Relaxed structures from a DFT study of the (111) twin boundary in β-Ga2O3

They can include metastable forms and reference structures, such as a clean host or a free molecule. Learned potentials proposed many of the starting structures, and made any amorphous part.

One form of the boundary (52 Ga and 78 O atoms), relaxed in r2SCAN:
130
Lattice="6.5563 0 0 -0.591 6.2863 0 1.4095 0.8662 33.3475" pbc="T T T"
O 6.382 1.17 0.605
O 1.648 3.407 0.632
O 3.822 5.4 0.577
Ga 4.985 2.345 0.997
Ga 1.775 1.564 1.207
Ga 5.598 5.592 1.34
Ga 2.388 4.811 1.556
O 5.727 3.748 1.924
O 0.989 5.988 1.937
O 3.553 1.749 1.975
O 5.225 6.268 3.128
O 1.231 2.042 3.154
O 3.056 4.265 3.18
Ga 6.392 3.22 3.561
Ga 3.199 2.42 3.763
Ga 1.043 0.188 3.873
Ga 3.792 5.669 4.099
O 2.982 0.56 4.488
O 4.961 2.643 4.546
O 0.601 4.639 4.452
O 0.655 0.824 5.667
O 2.619 2.898 5.696
O 4.411 5.12 5.747
Ga 1.342 4.17 6.065
Ga 4.559 3.284 6.376
Ga 2.411 1.059 6.454
Ga 5.736 0.289 6.593
O 4.347 1.445 6.986
O 6.419 3.579 7.018
O 1.99 5.545 7.129
O 1.77 1.649 8.23
O 3.813 3.72 8.249
O 5.677 6.005 8.295
Ga -0.02 4.373 8.684
Ga 2.992 5.316 8.764
Ga 3.289 2.173 9.184
Ga 6.833 1.231 9.266
O 4.108 0.576 9.7
O 5.972 2.861 9.655
O 1.474 4.791 9.719
O 2.286 2.401 10.819
O 6.715 0.435 10.931
O 4.052 4.587 10.964
Ga 5.44 3.431 11.358
Ga 2.116 4.201 11.495
Ga 4.264 6.426 11.572
Ga 1.639 1.026 11.883
O 4.706 1.975 12.203
O 0.36 3.966 12.283
O 2.325 6.04 12.253
O 4.667 5.785 13.402
O 0.899 1.495 13.496
O 2.688 3.702 13.461
Ga 4.086 2.523 13.852
Ga 0.749 3.329 14.077
Ga 2.905 5.562 14.186
Ga 6.099 6.362 14.385
O 3.352 1.12 14.773
O 5.521 3.122 14.82
O 0.937 5.185 14.794
O 6.025 0.604 16.022
O 1.287 2.844 16.012
O 3.259 4.893 15.974
Ga 2.681 1.663 16.398
Ga 5.893 2.445 16.607
Ga 1.482 4.708 16.741
Ga 4.694 5.489 16.95
O 6.088 4.309 17.335
O 1.35 6.548 17.326
O 4.116 2.26 17.374
O 1.853 4.031 18.527
O 6.438 1.968 18.553
O 4.023 6.033 18.574
Ga 1.276 0.791 18.963
Ga 4.47 1.59 19.162
Ga 6.626 3.823 19.27
Ga 3.288 4.629 19.495
O 2.708 1.368 19.945
O 4.687 3.451 19.886
O 6.475 5.658 19.851
O 5.05 1.113 21.094
O 7.015 3.187 21.064
O 2.669 5.178 21.145
Ga 5.736 6.127 21.464
Ga 3.111 0.727 21.775
Ga 5.258 2.951 21.853
Ga 1.935 3.722 21.989
O 3.323 2.566 22.384
O 0.66 6.718 22.416
O 5.089 4.751 22.529
O 5.901 2.362 23.628
O 3.267 6.576 23.648
O 1.403 4.291 23.692
Ga 0.542 5.922 24.081
Ga 4.086 4.98 24.163
Ga 4.383 1.837 24.584
Ga 7.395 2.779 24.664
O 1.698 1.147 25.053
O 3.562 3.432 25.098
O 5.604 5.504 25.118
O 5.385 1.608 26.218
O 0.956 3.574 26.329
O 3.028 5.707 26.362
Ga 1.639 6.864 26.755
Ga 4.963 6.093 26.893
Ga 2.816 3.869 26.971
Ga 6.033 2.983 27.283
O 2.963 2.033 27.6
O 4.755 4.255 27.652
O 6.72 6.329 27.681
O 2.414 4.51 28.801
O 6.773 2.513 28.895
O 4.392 6.593 28.859
Ga 3.583 1.484 29.249
Ga 6.332 6.965 29.475
Ga 4.176 4.733 29.584
Ga 0.983 3.933 29.786
O 2.15 0.884 30.22
O 4.319 2.888 30.168
O 6.144 5.11 30.193
O 6.386 1.165 31.411
O 1.648 3.405 31.424
O 3.822 5.404 31.372
Ga 4.987 2.342 31.791
Ga 1.777 1.56 32.007
Ga 5.6 5.589 32.141
Ga 2.389 4.808 32.35
O 5.727 3.745 32.716
O 0.992 5.983 32.743
O 3.553 1.752 32.77

One form of the boundary (52 Ga and 78 O atoms), relaxed in r2SCAN:
130
Lattice="6.5563 0 0 -0.591 6.2863 0 1.1009 1.2959 33.1239" pbc="T T T"
O 1.947 0.272 0.622
O 4.118 2.267 0.559
O 6.086 4.315 0.602
Ga 4.684 5.482 1.008
Ga 1.472 4.717 1.216
Ga 5.891 2.446 1.335
Ga 2.687 1.678 1.541
O 6.015 0.604 1.928
O 1.282 2.838 1.951
O 3.25 4.896 1.992
O 5.52 3.138 3.112
O 0.933 5.191 3.134
O 3.346 1.156 3.171
Ga 6.086 6.349 3.564
Ga 2.864 5.599 3.771
Ga 0.752 3.298 3.865
Ga 4.086 2.555 4.093
O 0.824 1.467 4.525
O 2.676 3.706 4.512
O 4.643 5.781 4.55
O 0.367 4.062 5.592
O 2.342 6.123 5.647
O 4.768 2.097 5.748
Ga 1.47 0.885 6.169
Ga 4.822 0.26 6.319
Ga 2.087 4.161 6.428
Ga 5.454 3.6 6.566
O 3.942 4.616 7.028
O 6.006 6.383 7.093
O 2.097 2.31 7.157
O 1.714 5.313 8.056
O 6.185 3.451 8.234
O 4.365 0.974 8.277
Ga 3.376 5.077 8.845
Ga 0.019 5.328 8.833
Ga 2.668 1.667 8.891
Ga 5.858 1.871 9.103
O 0.91 0.97 9.523
O 2.847 3.374 9.608
O 4.91 5.307 9.776
O 3.16 0.559 10.661
O 5.331 2.508 10.774
O 0.623 4.816 10.792
Ga 2.061 3.709 11.229
Ga 5.292 4.364 11.421
Ga 0.827 6.691 11.512
Ga 4.603 1.1 11.71
O 1.328 2.256 12.083
O 3.507 4.265 12.208
O 5.467 6.296 12.175
O 3.965 1.68 13.344
O 5.818 3.915 13.334
O 1.227 5.987 13.294
Ga 0.667 2.749 13.73
Ga 3.873 3.526 13.958
Ga 6.002 5.801 14.07
Ga 2.658 6.561 14.29
O 6.478 1.357 14.66
O 2.092 3.344 14.718
O 4.063 5.399 14.698
O 6.379 5.104 15.849
O 2.582 0.813 15.918
O 4.41 3.053 15.887
Ga 5.816 1.891 16.287
Ga 2.462 2.658 16.5
Ga 4.604 4.924 16.624
Ga 1.251 5.691 16.836
O 2.657 4.529 17.237
O 4.484 6.769 17.206
O 0.687 2.479 17.275
O 3.004 2.184 18.426
O 4.974 4.238 18.406
O 0.588 6.225 18.464
Ga 4.408 1.021 18.834
Ga 1.064 1.781 19.054
Ga 3.193 4.056 19.166
Ga 6.4 4.834 19.394
O 5.839 1.595 19.829
O 1.248 3.668 19.79
O 3.102 5.902 19.78
O 1.599 1.286 20.949
O 3.559 3.317 20.916
O 5.738 5.327 21.041
Ga 2.463 6.482 21.414
Ga 6.24 0.891 21.612
Ga 1.774 3.219 21.703
Ga 5.005 3.873 21.895
O 6.443 2.766 22.332
O 1.735 5.074 22.35
O 3.906 7.023 22.462
O 2.156 2.275 23.348
O 4.22 4.208 23.516
O 6.156 6.613 23.601
Ga 1.208 5.711 24.021
Ga 4.398 5.915 24.232
Ga 7.047 2.254 24.29
Ga 3.691 2.505 24.279
O 2.701 6.608 24.847
O 0.881 4.131 24.89
O 5.353 2.269 25.068
O 1.06 1.199 26.031
O 4.969 5.273 25.967
O 3.124 2.966 26.096
Ga 1.612 3.982 26.558
Ga 4.979 3.422 26.696
Ga 2.244 7.322 26.805
Ga 5.596 6.698 26.955
O 2.298 5.485 27.376
O 4.725 1.459 27.477
O 6.699 3.521 27.532
O 2.424 1.801 28.573
O 4.39 3.877 28.612
O 6.242 6.115 28.599
Ga 2.981 5.027 29.031
Ga 6.315 4.284 29.259
Ga 4.203 1.983 29.353
Ga 0.98 1.233 29.559
O 6.133 2.391 29.99
O 1.546 4.444 30.012
O 3.721 6.426 29.952
O 3.816 2.686 31.132
O 5.784 4.744 31.173
O 1.051 6.978 31.196
Ga 4.379 5.904 31.583
Ga 1.176 5.136 31.789
Ga 5.594 2.865 31.908
Ga 2.382 2.1 32.116
O 0.981 3.268 32.522
O 5.119 7.31 32.502
O 2.948 5.315 32.565

One form of the boundary (48 Ga and 72 O atoms), relaxed in r2SCAN:
120
Lattice="6.5563 0 0 -0.591 6.2863 0 0 0 30.7149" pbc="T T T"
Ga 1.912 2.007 0.063
Ga 5.261 1.237 0.279
O 2.032 0.164 0.651
O 3.859 2.406 0.674
O 5.831 4.462 0.706
O 1.543 2.7 1.843
O 5.917 0.706 1.911
O 3.515 4.755 1.863
Ga 2.099 5.902 2.282
Ga 5.465 5.149 2.489
Ga 3.332 2.876 2.598
Ga 0.117 2.1 2.828
O 3.406 1.031 3.217
O 5.265 3.271 3.219
O 0.662 5.358 3.285
O 2.952 3.638 4.332
O 4.915 5.657 4.417
O 0.781 1.619 4.479
Ga 4.075 0.459 4.832
Ga 4.731 3.786 5.147
Ga 0.271 6.07 5.109
Ga 1.495 3.126 5.279
O 0.016 4.153 5.745
O 4.58 1.941 5.795
O 2.104 5.946 5.807
O 0.261 0.389 6.92
O 4.209 4.52 6.945
O 2.094 2.612 6.991
Ga 3.823 1.943 7.473
Ga 2.499 5.122 7.513
Ga 5.777 5.122 7.844
Ga 0.545 1.943 7.884
O 3.539 0.389 8.438
O 5.372 2.612 8.367
O 0.931 4.52 8.413
O 1.301 1.941 9.563
O 3.294 4.153 9.613
O 5.382 5.946 9.551
Ga 4.773 3.126 10.078
Ga 1.453 3.786 10.211
Ga 3.55 6.07 10.248
Ga 0.797 0.459 10.525
O 4.059 1.619 10.878
O 1.637 5.657 10.941
O -0.326 3.638 11.025
O 0.128 1.031 12.141
O 1.987 3.271 12.138
O 3.941 5.358 12.073
Ga 3.395 2.1 12.529
Ga 0.054 2.876 12.76
Ga 2.187 5.149 12.868
Ga 5.377 5.902 13.075
O 2.639 0.706 13.446
O 4.821 2.7 13.515
O 0.237 4.755 13.495
O 5.31 0.164 14.707
O 0.581 2.406 14.683
O 2.553 4.462 14.652
Ga 1.983 1.237 15.078
Ga 5.19 2.007 15.294
Ga 0.775 4.279 15.421
Ga 3.983 5.049 15.637
O 5.384 3.881 16.032
O 0.656 6.122 16.008
O 3.413 1.825 16.063
O 5.728 1.531 17.22
O 1.145 3.586 17.2
O 3.327 5.58 17.269
Ga 0.588 0.384 17.64
Ga 3.778 1.138 17.847
Ga 5.912 3.41 17.955
Ga 2.57 4.186 18.186
O 2.025 0.928 18.642
O 3.978 3.016 18.577
O 5.837 5.255 18.574
O 6.291 2.648 19.69
O 4.328 0.629 19.774
O 1.906 4.667 19.837
Ga 5.168 5.828 20.19
Ga 2.416 0.217 20.466
Ga 4.513 2.501 20.504
Ga 1.192 3.161 20.637
O 2.671 2.133 21.102
O 0.583 0.34 21.164
O 4.664 4.346 21.152
O 5.034 1.767 22.302
O 0.593 3.675 22.348
O 2.426 5.897 22.277
Ga 5.42 4.343 22.831
Ga 0.188 1.164 22.871
Ga 3.467 1.164 23.201
Ga 2.142 4.343 23.241
O 3.871 3.675 23.724
O 1.756 1.767 23.77
O 5.704 5.897 23.795
O 3.861 0.34 24.908
O 1.386 4.346 24.92
O 5.95 2.133 24.97
Ga 4.47 3.161 25.436
Ga 5.694 0.217 25.606
Ga 1.234 2.501 25.568
Ga 1.89 5.828 25.883
O 5.184 4.667 26.235
O 1.05 0.629 26.298
O 3.013 2.648 26.383
O 5.303 0.928 27.43
O 0.7 3.016 27.496
O 2.559 5.255 27.498
Ga 5.848 4.186 27.886
Ga 2.634 3.41 28.117
Ga 0.5 1.138 28.226
Ga 3.867 0.384 28.432
O 0.048 5.58 28.804
O 2.45 1.531 28.852
O 4.423 3.586 28.872
O 0.134 1.825 30.009
O 2.106 3.881 30.04
O 3.934 6.122 30.064
Ga 0.705 5.049 30.436
Ga 4.053 4.279 30.652
